Relaxed structures: amorphous Y51Si49 oxynitride with 12% N

A learned potential made each cell by melting and quenching, and DFT then relaxed it at 0 K.

A cell of the glass, with its volume free (N7O54Si18Y19), relaxed in r2SCAN+rVV10:
98
Lattice="10.9557 0 0 0 10.9557 0 0 0 10.9557" pbc="T T T"
O 7.948 4.449 0.017
O 5.091 6.32 0.2
O 0.478 9.368 0.34
O 2.732 3.159 0.351
Y 7.252 10.36 0.545
O 2.638 6.143 0.615
Y 7.163 6.693 0.58
O 5.201 0.281 0.726
O 2.476 0.243 0.775
O 10.598 2.577 0.838
N 10.415 5.316 0.951
O 7.517 1.982 1.09
Y 0.805 7.2 1.422
Si 1.465 10.086 1.423
Y 4.343 4.515 1.563
Si 10.491 3.889 1.823
O 7.763 8.306 1.817
Y 1.521 1.98 1.871
O 2.377 8.934 2.087
O 0.657 0.012 2.529
O 5.452 8.876 2.513
Y 4.116 10.552 2.498
O 6.239 5.641 2.586
O 0.909 3.849 2.716
O 10.217 8.428 2.742
O 9.176 3.691 2.782
O 7.548 10.584 2.876
O 3.349 1.734 3.001
Si 7.007 9.042 3.051
O 3.376 5.478 3.177
Y 7.476 1.872 3.286
N 5.467 3.35 3.516
O 0.566 6.564 3.594
Y 4.546 7.191 3.791
O 8.877 6.156 3.886
Si 10.108 7.292 3.919
Si 4.444 2.174 4.124
Si 6.212 4.801 4.053
O 5.354 0.787 4.186
Si 9.2 4.539 4.217
Y 10.374 10.145 4.183
O 9.34 1.329 4.474
Y 1.703 4.998 4.547
O 7.649 4.015 4.63
O 6.93 8.621 4.602
O 4.031 9.231 4.978
N 10.543 4.373 5.119
N 5.747 5.916 5.239
O 9.708 8.128 5.242
O 1.274 9.212 5.23
O 3.518 2.668 5.403
O 2.904 6.987 5.383
Si 2.696 8.601 5.736
Y 5.918 10.332 6.02
Si 9.028 1.161 6.079
Y 7.751 7.028 6.134
O 7.366 1.17 6.15
O 9.762 10.705 6.363
O 1.701 0.428 6.782
O 2.431 4.536 6.783
O 4.483 0.664 6.923
Si 3.482 3.307 6.915
O 8.125 5.021 7.134
Y 4.237 6.111 7.09
O 9.376 2.298 7.218
Y 10.196 4.562 7.218
Y 7.064 3.213 7.283
O 4.939 3.878 7.325
O 7.424 8.94 7.33
Y 0.45 9.677 7.326
N 2.725 8.611 7.449
Si 3.022 0.722 7.567
O 10.405 6.758 7.61
O 6.032 6.936 8.07
O 2.988 2.305 8.161
O 5.199 9.43 8.328
Si 6.491 8.413 8.555
Si 3.611 9.217 8.713
O 3.175 10.806 9.018
Si 10.331 7.181 9.141
O 10.125 8.802 9.142
O 0.288 0.114 9.184
O 3.351 5.792 9.165
O 7.509 2.444 9.383
N 10.427 4.065 9.431
Y 9.776 1.827 9.609
O 9.025 6.482 9.941
O 0.668 6.836 10.028
Y 1.571 4.715 10.118
O 3.569 8.323 10.087
O 6.937 8.512 10.108
Si 10.397 10.072 10.176
Si 3.695 6.728 10.446
Y 3.978 1.529 10.479
Si 9.512 4.964 10.507
N 9.119 10.927 10.695
Si 7.073 2.989 10.869
O 5.477 3.241 10.916

A cell of the glass, with its volume free (N8O56Si19Y20), relaxed in r2SCAN+rVV10:
103
Lattice="11.0043 0 0 0 11.0043 0 0 0 11.0043" pbc="T T T"
O 3.998 4.493 0.023
Y 9.287 1.203 0.099
Y 1.855 3.06 0.093
Y 5.612 8.764 0.237
O 7.668 7.791 0.268
O 7.065 5.129 0.385
O 9.279 3.44 0.568
Si 3.006 10.626 0.642
O 0.977 7.846 0.892
O 4.586 10.761 0.884
N 4.307 6.97 1.365
Y 6.622 0.443 1.576
O 0.817 4.63 1.578
Y 10.995 9.655 1.978
O 2.122 10.402 1.994
O 8.8 0.418 2.165
O 6.258 2.522 2.246
Y 8.004 4.137 2.289
O 6.097 9.465 2.371
O 1.583 2.381 2.458
Y 1.371 6.474 2.587
Si 0.543 3.586 2.816
O 5.901 5.22 2.937
Si 4.72 6.313 2.859
O 10.05 2.986 2.981
O 7.986 7.985 3.171
N 10.776 7.871 3.409
Si 6.591 8.635 3.616
N 8.915 5.549 3.7
Y 2.338 0.772 3.821
Si 5.708 2.484 3.794
O 3.331 6.095 3.774
Si 9.279 7.192 3.81
O 4.114 2.624 3.948
O 5.44 7.451 3.931
O 0.152 10.803 3.935
Y 9.45 1.2 4.114
O 0.959 4.575 4.094
O 6.078 0.909 4.337
O 6.864 3.316 4.624
O 3.892 10.419 4.64
Y 6.872 5.804 4.967
N 6.616 9.415 5.11
Si 5.376 10.659 5.187
Y 3.003 4.034 5.427
O 1.545 1.914 5.515
Y 10.196 5.082 5.532
O 9.133 7.484 5.453
Y 10.613 9.209 5.485
O 9.978 2.839 5.608
O 5.066 4.997 5.715
Y 3.815 7.166 5.915
O 9.343 0.055 6.071
O 1.307 7.81 6.228
Si 0.369 2.557 6.402
O 4.071 2.555 6.712
O 8.024 4.903 6.715
O 0.912 4.026 6.794
Si 6.533 9.002 6.824
Y 6.205 3.32 6.861
N 5.393 10.447 6.928
O 2.924 5.695 6.99
N 5.863 7.425 7.091
O 0.682 10.046 7.349
Si 9.244 0.959 7.421
O 7.819 1.764 7.428
O 10.779 1.653 7.641
O 10.189 5.957 7.646
Si 1.477 8.661 7.613
O 3.155 8.895 7.605
O 7.684 9.372 7.892
Si 4.133 10.142 8.042
Si 8.74 5.418 8.098
O 3.146 0.455 8.171
Si 3.675 2.057 8.198
Y 1.296 5.591 8.37
O 5.856 4.795 8.496
Si 6.084 6.429 8.484
O 9.21 0.217 8.895
O 5.186 2.053 8.87
O 2.564 2.914 8.944
Y 6.745 0.36 8.981
N 7.762 6.539 8.997
N 0.885 7.985 9.035
O 8.964 4.143 9.114
Y 0.876 0.322 9.31
O 5.031 9.839 9.337
Y 8.959 9.006 9.732
O 5.16 6.831 9.852
O 0.45 4.475 10.016
O 2.623 6.57 10.274
Y 5.905 3.526 10.433
O 0.139 1.909 10.456
Si 9.917 4.406 10.465
Si 1.735 7.979 10.481
O 2.719 9.309 10.639
O 7.114 1.775 10.749
Si 7.933 6.317 10.728
O 2.488 0.899 10.835
O 7.396 10.226 10.761
O 9.517 5.959 10.936
Si 4.055 6.111 10.949
O 10.502 10.165 10.886

A cell of the glass, with its volume free (N7O54Si18Y19), relaxed in r2SCAN+rVV10:
98
Lattice="10.9577 0 0 0 10.9577 0 0 0 10.9577" pbc="T T T"
O 10.901 1.909 0.17
Si 0.849 3.279 0.242
O 8.286 4.216 0.307
O 10.115 7.442 0.448
O 9.429 10.264 0.382
O 5.437 7.228 0.555
O 5.913 9.937 0.588
Y 3.55 0.032 0.79
O 10.884 4.433 0.919
Si 4.736 5.746 0.882
O 4.776 2.266 0.993
Y 1.046 6.305 1.048
Si 9.616 8.853 1.153
O 2.11 3.128 1.288
Y 7.795 6.259 1.281
O 7.238 1.598 1.608
Y 9.254 2.584 1.618
O 8.069 8.433 1.599
O 3.326 5.8 1.664
O 5.84 5.296 2.003
O 3.115 9.235 2.148
Si 5.764 1.926 2.189
Y 7.219 10.311 2.417
O 10.477 9.237 2.502
O 2.412 0.874 2.557
O 5.235 0.49 2.767
Si 2.012 2.467 2.772
O 1.368 7.095 3.03
O 8.961 6.294 3.094
Si 2.538 8.198 3.212
N 0.433 2.505 3.374
O 8.978 0.948 3.506
O 5.661 2.962 3.486
N 8.51 3.574 3.477
Y 4.218 5.027 3.606
O 2.97 3.271 3.833
O 5.971 9.084 3.756
Y 0.306 0.136 3.855
O 3.882 7.413 3.853
Si 9.023 5.017 4.081
Y 10.396 7.891 4.29
Y 3.701 10.757 4.262
Si 8.587 2.21 4.501
O 10.63 4.972 4.453
O 1.919 9.074 4.456
Si 5.172 8.095 4.696
Si 0.138 3.423 4.751
Si 5.824 2.556 5.096
O 2.055 0.742 5.218
O 8.336 8.064 5.158
O 10.223 9.967 5.218
N 5.942 6.662 5.298
O 4.723 1.425 5.509
O 9.873 2.56 5.55
O 8.306 5.397 5.522
N 7.307 2.014 5.552
O 5.3 4.008 5.772
O 3.492 5.721 5.804
Si 7.586 6.818 5.787
O 4.427 9.001 5.858
Y 2.856 2.448 6.144
O 1.064 3.603 6.066
Si 5.006 5.583 6.345
O 10.867 7.638 6.445
Y 2.159 7.65 6.367
Y 9.172 9.328 6.9
O 7.154 10.184 7.254
O 7.673 7.118 7.43
Y 7.484 1.331 7.708
O 1.518 6.055 7.669
Y 10.711 3.022 7.825
N 5.206 6.001 7.947
Y 5.126 9.931 7.865
O 1.509 1.605 8
O 2.726 8.875 8.094
O 9.575 1.207 8.294
O 3.607 3.215 8.252
Si 6.546 6.768 8.587
O 5.564 0.913 8.669
Y 10.793 6.915 8.664
O 10.269 9.035 8.749
O 9.56 4.737 8.84
O 7.246 3.315 8.991
Y 3.021 5.417 8.966
Si 2.405 2.4 9.088
O 6.204 8.255 9.29
N 1.443 3.684 9.67
Si 8.18 4.463 9.665
O 7.397 5.97 9.746
Si 2.426 8.705 9.712
Y 10.757 10.904 9.765
Y 5.208 2.714 9.879
O 3.188 1.457 10.105
N 1.921 7.157 10.135
O 4.02 9.137 10.19
O 1.718 9.989 10.436
O 4.652 4.864 10.509
Si 5.468 8.644 10.748

A cell of the glass, with its volume free (N8O56Si19Y20), relaxed in r2SCAN+rVV10:
103
Lattice="11.0658 0 0 0 11.0658 0 0 0 11.0658" pbc="T T T"
N 4.5 6.226 0.1
Si 4.666 7.873 0.258
O 10.296 8.099 0.398
Y 0.015 4.406 0.541
O 3.306 8.698 0.508
O 4.956 0.535 0.56
Si 3.212 5.24 0.556
O 3.597 3.698 0.737
O 7.669 3.846 0.81
Si 9.567 11.014 0.773
Y 6.608 5.776 0.958
O 8.119 10.286 0.959
O 0.01 10.52 1.143
O 9.53 1.386 1.532
O 5.614 8.095 1.613
O 8.287 6.982 1.679
Si 9.784 7.545 1.837
O 2.821 1.051 1.873
Y 7.347 1.729 1.897
O 2.528 5.931 1.945
Si 4.428 0.746 2.102
O 10.877 6.257 2.069
Y 0.662 1.412 2.248
O 1.378 8.326 2.284
O 5.259 2.062 2.657
O 0.413 3.531 2.666
Si 1.307 6.721 2.662
Y 3.599 8.588 2.801
Y 7.343 9.131 2.863
O 6.017 5.288 3.059
O 9.729 8.573 3.1
N 4.738 10.488 3.105
O 7.709 0.203 3.639
O 8.193 2.784 3.753
O 11.034 0.253 3.931
Si 5.743 6.408 4.266
N 1.456 6.659 4.317
O 6.975 7.456 4.255
N 4.252 7.15 4.473
Y 0.46 9.137 4.475
O 2.64 9.784 4.543
Y 4.788 3.19 4.551
Y 8.064 4.839 4.589
Si 3.973 10.798 4.618
Si 7.88 1.448 4.689
Y 0.768 4.207 4.693
O 3.007 4.569 4.794
O 9.974 5.826 4.934
O 3.757 1.288 4.98
Si 2.935 6.205 5.041
Si 10.759 0.839 5.422
O 6.507 1.813 5.411
O 5.981 5.293 5.476
O 9.122 1.154 5.726
N 0.648 2.187 5.794
O 4.929 10.182 5.798
O 10.834 10.502 6.272
Si 10.394 6.374 6.408
O 0.126 7.846 6.466
O 8.143 4.155 6.551
O 2.92 6.542 6.645
O 4.834 3.196 6.827
Y 4.183 8.401 6.78
O 0.299 5.149 6.941
Y 5.33 0.97 7.061
Si 1.271 2.022 7.401
O 2.348 0.753 7.492
O 9.198 6.481 7.482
Y 6.302 5.039 7.659
O 5.887 7.362 7.774
N 2.264 9.145 7.78
Si 0.736 8.516 7.911
Y 9.241 10.875 7.915
O 7.165 0.465 8.113
N 2.192 3.283 8.081
Y 9.6 4.046 8.118
Si 3.882 3.318 8.16
N 10.858 1.799 8.308
Y 2.046 5.531 8.46
O 4.425 10.454 8.499
Si 2.775 10.584 8.48
O 4.25 4.824 8.662
O 10.601 9.308 8.691
O 0.823 7.315 9.036
O 7.787 9.017 8.98
O 4.489 2.081 9.061
O 7.482 3.842 9.124
Si 6.649 7.865 9.112
Y 9.521 7.333 9.535
O 10.161 5.305 9.894
O 7.298 6.58 9.855
Si 10.663 1.722 9.955
Y 6.3 10.838 9.982
O 2.162 10.901 9.966
O 5.537 8.582 10.115
O 9.79 0.328 10.208
O 9.541 2.905 10.295
Si 7.884 3.074 10.455
O 7.273 1.623 10.721
O 1.847 5.241 10.687
Y 3.124 1.841 10.784
O 0.772 2.182 11.008
Y 1.2 9.116 11.022

A cell of the glass, with its volume free (N7O54Si18Y19), relaxed in r2SCAN+rVV10:
98
Lattice="10.8242 0 0 0 10.8242 0 0 0 10.8242" pbc="T T T"
Si 9.434 7.615 0.026
Si 5.208 9.041 0.384
O 9.028 9.134 0.359
Y 4.203 1.765 0.521
O 8.326 6.517 0.518
O 0.114 7.281 0.528
O 6.306 4.904 0.631
O 2.533 6.014 0.73
O 2.253 0.451 0.863
Si 0.628 0.807 0.929
O 3.641 8.962 1.028
N 0.502 2.494 1.179
O 8.036 1.476 1.251
Si 7.454 5.545 1.602
O 6.312 9.124 1.569
O 3.12 3.429 1.745
Y 4.384 5.627 1.802
O 10.702 0.062 2.185
Y 8.35 10.171 2.193
Si 1.587 3.199 2.29
O 8.484 4.56 2.276
O 6.52 6.435 2.537
O 4.977 1.685 2.579
Si 3.357 8.878 2.639
O 0.881 4.611 2.758
O 1.814 8.594 3.032
Y 8.889 2.639 3.069
O 4.159 7.575 3.185
Si 5.142 0.41 3.552
O 8.561 8.311 3.628
N 3.792 10.233 3.565
O 1.801 2.252 3.678
O 6.608 10.565 3.656
Y 1.42 10.64 3.813
Y 6.292 8.144 3.853
N 3.959 5.1 3.975
O 10.717 6.635 4.001
Si 0.099 4.974 4.163
O 8.966 0.468 4.333
Y 3.908 2.954 4.312
O 7.261 2.778 4.452
Y 2.327 6.812 4.634
N 9.799 3.895 4.736
Si 9.616 7.69 4.701
O 5.018 1.121 5.074
O 6.258 6.276 5.118
O 1.317 4.883 5.3
Si 4.84 5.524 5.355
N 10.435 9.088 5.369
O 0.384 0.762 5.604
Y 7.702 4.633 5.563
Si 9.838 10.701 5.583
Y 7.151 1.034 5.75
O 2.196 9.344 5.772
O 9 6.749 5.883
O 6.031 9.27 5.957
Y 0.617 2.91 6.096
O 5.27 4.103 6.09
O 3.811 6.452 6.246
Y 3.958 10.486 6.389
O 3.017 2.291 6.603
Si 0.877 8.827 6.583
O 1.061 7.218 6.702
O 8.928 0.068 6.912
O 7.568 2.821 7.237
Si 5.945 8.599 7.435
O 10.084 3.903 7.673
Y 10.189 6.198 7.722
O 6.127 7.061 7.72
O 5.663 0.813 7.783
O 4.376 8.909 7.875
O 0.489 9.471 8.009
Si 2.556 1.816 8.113
Y 5.271 3.165 8.134
O 8.025 5.142 8.083
O 2.753 0.223 8.172
O 1.024 2.252 8.265
Si 8.568 3.6 8.261
Y 3.837 6.8 8.426
O 6.919 9.439 8.483
O 4.919 5.053 9.002
Y 9.388 10.004 8.996
Si 6.181 10.816 9.111
O 9.319 7.597 9.203
O 3.439 2.493 9.293
O 0.702 5.459 9.581
Y 6.741 6.144 9.605
O 2.097 7.681 9.602
O 7.657 0.571 9.667
N 8.757 3.035 9.829
Y 0.177 3.345 9.934
Y 2.273 9.842 9.882
O 0.141 0.248 10.287
O 6.086 2.41 10.268
N 5.026 10.495 10.304
O 5.258 7.632 10.375
Si 7.642 1.993 10.576
Si 1.399 6.574 10.601

A cell of the glass, with its volume free (N8O56Si19Y20), relaxed in r2SCAN+rVV10:
103
Lattice="10.993 0 0 0 10.993 0 0 0 10.993" pbc="T T T"
O 6.833 9.334 0.167
Si 10.524 0.297 0.314
O 2.02 2.2 0.296
O 0.924 10.374 0.255
Y 6.812 2.033 0.4
Si 4.949 6.029 0.523
O 9.046 8.22 0.476
O 4.464 10.109 0.515
O 8.248 3.617 0.674
Si 10.101 7.045 0.693
O 0.418 4.334 0.887
Si 3.633 8.793 0.997
O 0.57 7.48 1.196
O 4.598 7.481 1.188
O 7.949 0.675 1.367
Si 1.249 3.005 1.419
O 4.791 1.987 1.485
O 4.976 4.981 1.834
O 10.152 10.83 1.852
O 9.562 6.153 2.029
Y 7.983 9.699 1.99
Y 7.394 4.776 2.25
O 2.965 9.092 2.433
O 0.351 2.217 2.55
N 2.364 3.757 2.484
Y 1.148 5.753 2.499
Y 0.709 9.407 2.524
O 6.851 2.639 2.793
Si 3.785 4.471 2.905
O 7.349 7.137 2.886
Y 9.14 1.725 2.985
Si 5.314 2.089 3.055
Si 8.917 7.137 3.238
O 9.58 8.585 3.151
O 9.049 3.941 3.544
O 3.29 5.936 3.493
O 7.981 0.016 4.018
N 5.14 0.734 4.027
N 4.581 3.42 3.993
O 0.944 7.515 4.08
O 1.516 10.817 4.099
O 6.006 9.305 4.154
Y 5.507 7.151 4.327
Y 1.47 2.567 4.418
O 0.422 4.681 4.357
O 6.671 5.155 4.533
Y 3.566 10.028 4.468
Si 6.459 10.845 4.597
Si 9.816 4.732 4.704
N 9.402 6.459 4.733
O 10.524 1.689 5.171
Si 5.49 4.215 5.234
Si 10.761 7.458 5.218
O 3.767 8.017 5.506
Y 2.453 6.069 5.629
O 10.282 8.914 5.733
O 4.585 5.454 5.801
Y 0.512 10.756 6.043
O 9.339 4.236 6.178
O 6.63 10.904 6.247
O 2.057 3.965 6.266
O 6.577 7.543 6.336
O 6.268 3.362 6.372
O 0.479 6.683 6.446
Y 8.17 9.118 6.549
O 2.719 10.492 6.535
Y 7.635 5.591 6.832
Y 9.979 2.362 7.161
O 9.735 0.021 7.401
N 1.402 1.668 7.385
Y 4.674 7.668 7.513
Y 6.169 1.621 7.729
Si 1.716 3.333 7.727
Si 2.741 0.591 7.764
O 4.076 1.517 7.824
O 8.87 7.311 7.898
O 2.803 6.361 8.062
O 0.268 3.891 8.358
N 5.346 5.577 8.436
Y 0.091 6.962 8.513
O 7.795 9.818 8.571
O 8.316 1.585 8.737
Si 8.865 0.02 8.793
O 2.936 3.798 8.787
O 7.916 4.651 8.847
Si 3.718 5.273 8.91
O 0.78 8.9 8.927
O 5.366 8.818 9.196
N 2.702 10.902 9.292
Si 6.415 4.764 9.522
O 5.792 3.236 9.718
Y 7.647 7.777 9.834
O 5.805 0.524 9.856
Si 1.756 9.701 9.949
O 9.624 10.6 10.137
Y 3.756 1.732 10.324
Y 9.892 3.855 10.349
O 10.056 6.165 10.331
Si 5.611 9.969 10.325
O 3.7 5.555 10.558
O 2.617 8.531 10.756
N 6.507 5.848 10.898
O 10.447 1.852 10.985
